Relaxed structures: R-3m CuRhO2(10-14) on F-43m AlP(110)

3 cells of CuRhO2(10-14) on 3 of AlP(110), with [20-2-1] along [1-1-2]; the film is strained by +2.7% and −0.2% in the plane and −1.2% along its normal. The learned potential PET-MAD placed the film on the substrate, for up to three pairs of terminations. DFT then relaxed up to 6 Å on each side of the interface, with the rest of the substrate held and the rest of the film rigid, and the same atoms of each slab alone.

The interface (30 Al, 30 Cu, 60 O, 30 P and 30 Rh atoms), relaxed in r2SCAN+rVV10:
180
Lattice="3.8633 5.4636 0 -7.7267 5.4636 0 0 0 53.76" pbc="T T F"
P -0.005 1.223 6.669
P -3.868 6.686 6.669
P -0.005 6.686 6.669
Al -1.936 2.326 7.276
Al -5.799 7.79 7.276
Al -1.936 7.79 7.276
Al -0.001 0.003 8.691
Al -3.864 5.466 8.691
Al -0.001 5.466 8.691
P -5.797 4.099 8.786
P -1.934 4.099 8.786
P 1.93 4.099 8.786
P 0 1.342 10.684
Al -1.93 2.717 10.723
P -3.863 6.806 10.684
P 0 6.806 10.684
Al -5.794 8.181 10.723
Al -1.93 8.181 10.723
Al 0 0 12.631
P -5.795 4.098 12.631
P -1.932 4.098 12.631
P 1.932 4.098 12.631
Al -3.863 5.464 12.631
Al 0 5.464 12.631
P 0 1.366 14.562
Al -1.932 2.732 14.562
Al 1.932 2.732 14.562
P -3.863 6.83 14.562
P 0 6.83 14.562
Al -1.932 8.195 14.562
Al 0 0 16.494
P -5.795 4.098 16.494
P -1.932 4.098 16.494
P 1.932 4.098 16.494
Al -3.863 5.464 16.494
Al 0 5.464 16.494
P 0 1.366 18.426
Al -1.932 2.732 18.426
Al 1.932 2.732 18.426
P -3.863 6.83 18.426
P 0 6.83 18.426
Al -1.932 8.195 18.426
P -5.801 4.117 20.325
Al -3.809 5.396 20.333
Al 0 5.429 20.327
Al 3.818 5.441 20.291
P 1.912 4.07 20.359
P -1.892 4.031 20.528
Al -1.905 8.04 22.091
P -0.062 1.312 22.191
P -3.963 6.854 22.197
P 0.105 6.894 22.166
Al 1.817 2.702 22.291
Al -1.84 2.769 22.798
Al -3.737 10.608 23.895
Al 0.686 6.016 24.239
P -2.176 8.856 24.23
P 1.933 4.034 24.262
Al -3.711 6.001 24.337
P -1.709 4.813 24.471
O -2.098 2.026 24.629
O -4.627 4.29 24.73
O -6.804 6.292 24.934
Rh -2.977 3.502 25.902
Cu -3.46 7.891 25.898
Rh -0.332 1.872 26.041
Rh -5.354 5.659 26.131
Cu -1.033 6.153 26.056
Cu 1.302 4.183 26.38
O 2.407 5.781 26.984
O -0.246 7.496 27.048
O -2.795 9.382 27.047
O -1.552 2.996 27.228
O -3.913 4.729 27.272
O -6.618 6.744 27.356
Cu -0.639 4.298 28.171
Cu -3.054 6.045 28.189
Rh 1.332 6.996 28.234
Rh -1.233 8.82 28.232
Rh -3.788 10.676 28.24
Cu -5.758 8.01 28.273
O 0.293 5.516 29.189
O -2.28 7.36 29.191
O -4.831 9.229 29.204
O -1.02 0.977 29.505
O -3.577 2.754 29.501
O -6.147 4.599 29.502
Cu -0.149 2.221 30.49
Cu -2.689 4.013 30.473
Rh 1.814 4.956 30.457
Cu -5.274 5.843 30.489
Rh -0.769 6.761 30.451
Rh -3.336 8.59 30.453
O 0.768 3.477 31.422
O -1.808 5.298 31.422
O -4.383 7.119 31.422
O 0.748 6.175 31.709
O -1.828 7.996 31.709
O -4.403 9.817 31.709
Cu -2.221 1.976 32.679
Cu -4.796 3.797 32.679
Rh -0.292 4.708 32.681
Cu -7.372 5.618 32.679
Rh -2.868 6.53 32.681
Rh -5.443 8.351 32.681
O -1.331 3.241 33.653
O -3.906 5.062 33.653
O -6.482 6.883 33.653
O 1.225 4.118 33.94
O -1.351 5.939 33.94
O -3.926 7.76 33.94
Rh 0.185 2.651 34.913
Rh -2.39 4.473 34.913
Cu 2.12 5.382 34.911
Rh -4.966 6.294 34.913
Cu -0.456 7.204 34.911
Cu -3.031 9.025 34.911
O -0.853 1.184 35.885
O -3.429 3.005 35.885
O -6.004 4.826 35.885
O -0.874 3.882 36.172
O -3.449 5.703 36.172
O -6.025 7.524 36.172
Rh -1.913 2.416 37.144
Rh -4.489 4.237 37.144
Cu 0.021 5.147 37.142
Rh -7.064 6.058 37.144
Cu -2.554 6.968 37.142
Cu -5.13 8.789 37.142
O 0.912 6.412 38.116
O -1.664 8.233 38.116
O -4.24 10.054 38.116
O -0.396 1.825 38.403
O -2.972 3.646 38.403
O -5.548 5.467 38.403
Cu 0.499 3.09 39.373
Cu -2.077 4.911 39.373
Rh 2.427 5.822 39.375
Cu -4.653 6.732 39.373
Rh -0.148 7.644 39.375
Rh -2.724 9.465 39.375
O 1.389 4.355 40.347
O -1.187 6.176 40.347
O -3.762 7.997 40.347
O 1.369 7.053 40.634
O -1.207 8.874 40.634
O -3.782 10.695 40.634
Cu -1.6 2.854 41.604
Cu -4.175 4.675 41.604
Rh 0.329 5.587 41.606
Cu -6.751 6.496 41.604
Rh -2.247 7.408 41.606
Rh -4.822 9.229 41.606
O -0.709 4.117 42.575
O -3.285 5.938 42.575
O -5.86 7.76 42.575
O 1.855 5.011 42.836
O -0.721 6.833 42.836
O -3.297 8.654 42.836
Cu -1.085 0.859 43.745
Cu -3.661 2.681 43.745
Cu -6.236 4.502 43.745
Rh 0.825 3.557 43.862
Rh -1.751 5.378 43.862
Rh -4.326 7.199 43.862
O -0.196 2.112 44.74
O -2.772 3.933 44.74
O -5.347 5.755 44.74
O -0.182 4.864 45.02
O -2.758 6.685 45.02
O -5.333 8.507 45.02
Cu 0.83 6.298 45.445
Cu -1.746 8.119 45.445
Cu -4.321 9.94 45.445
Rh -1.702 2.714 46.045
Rh -4.278 4.535 46.045
Rh -6.854 6.356 46.045
O -0.493 1.694 47.102
O -3.068 3.515 47.102
O -5.644 5.336 47.102

The strained slab of R-3m CuRhO2(10-14) alone (30 Cu, 60 O and 30 Rh atoms), relaxed in r2SCAN+rVV10:
120
Lattice="3.8633 5.4636 0 -7.7267 5.4636 0 0 0 35.84" pbc="T T F"
O -6.298 7.305 6.935
O -3.742 5.412 6.952
O -0.829 4.188 7.115
Rh -5.233 6.055 7.904
Rh 0.044 2.541 8.031
Rh -2.592 4.392 8.026
Cu -0.536 5.78 8.029
Cu 1.472 4.333 8.472
Cu -3.959 7.969 8.506
O -0.241 7.396 8.839
O -2.848 9.352 8.848
O 2.412 5.807 8.858
O -1.59 3.005 9.158
O -4.215 4.797 9.198
O -6.7 6.618 9.207
Rh -1.308 8.739 10.013
Rh 1.307 6.999 10.053
Rh -3.839 10.633 10.061
Cu -0.642 4.186 10.203
Cu -3.318 6.029 10.216
Cu -5.818 7.868 10.221
O 0.29 5.517 11.075
O -2.314 7.298 11.075
O -4.872 9.168 11.098
O -1.028 0.961 11.344
O -3.634 2.762 11.314
O -6.153 4.549 11.308
Cu -0.138 2.216 12.304
Cu -2.731 4.033 12.284
Rh 1.807 4.947 12.316
Cu -5.249 5.819 12.28
Rh -0.777 6.753 12.306
Rh -3.345 8.573 12.307
O 0.759 3.462 13.275
O -1.817 5.284 13.275
O -4.393 7.105 13.275
O 0.739 6.16 13.562
O -1.837 7.981 13.562
O -4.413 9.803 13.562
Cu -2.23 1.961 14.532
Cu -4.806 3.783 14.532
Rh -0.301 4.694 14.534
Cu -7.381 5.604 14.532
Rh -2.877 6.515 14.534
Rh -5.452 8.336 14.534
O -1.34 3.227 15.506
O -3.915 5.048 15.506
O -6.491 6.869 15.506
O 1.216 4.103 15.793
O -1.36 5.925 15.793
O -3.936 7.746 15.793
Rh 0.176 2.637 16.766
Rh -2.4 4.458 16.766
Cu 2.111 5.368 16.764
Rh -4.975 6.279 16.766
Cu -0.465 7.189 16.764
Cu -3.041 9.01 16.764
O -0.863 1.17 17.738
O -3.438 2.991 17.738
O -6.014 4.812 17.738
O -0.883 3.868 18.025
O -3.458 5.689 18.025
O -6.034 7.51 18.025
Rh -1.923 2.401 18.997
Rh -4.498 4.223 18.997
Cu 0.012 5.132 18.995
Rh -7.074 6.044 18.997
Cu -2.563 6.954 18.995
Cu -5.139 8.775 18.995
O 0.902 6.397 19.969
O -1.673 8.219 19.969
O -4.249 10.04 19.969
O -0.406 1.811 20.256
O -2.981 3.632 20.256
O -5.557 5.453 20.256
Cu 0.489 3.075 21.226
Cu -2.086 4.896 21.226
Rh 2.418 5.808 21.228
Cu -4.662 6.718 21.226
Rh -0.158 7.629 21.228
Rh -2.733 9.45 21.228
O 1.38 4.341 22.2
O -1.196 6.162 22.2
O -3.772 7.983 22.2
O 1.359 7.038 22.487
O -1.216 8.86 22.487
O -3.792 10.681 22.487
Cu -1.609 2.84 23.457
Cu -4.185 4.661 23.457
Rh 0.32 5.572 23.459
Cu -6.76 6.482 23.457
Rh -2.256 7.393 23.459
Rh -4.832 9.215 23.459
O -0.719 4.103 24.429
O -3.294 5.924 24.429
O -5.87 7.745 24.429
O 1.845 4.997 24.689
O -0.73 6.818 24.689
O -3.306 8.64 24.689
Cu -1.094 0.845 25.598
Cu -3.67 2.666 25.598
Cu -6.245 4.487 25.598
Rh 0.816 3.543 25.715
Rh -1.76 5.364 25.715
Rh -4.336 7.185 25.715
O -0.205 2.098 26.593
O -2.781 3.919 26.593
O -5.356 5.74 26.593
O -0.192 4.85 26.873
O -2.767 6.671 26.873
O -5.343 8.492 26.873
Cu 0.821 6.283 27.298
Cu -1.755 8.104 27.298
Cu -4.33 9.926 27.298
Rh -1.712 2.7 27.898
Rh -4.287 4.521 27.898
Rh -6.863 6.342 27.898
O -0.502 1.68 28.955
O -3.077 3.501 28.955
O -5.653 5.322 28.955
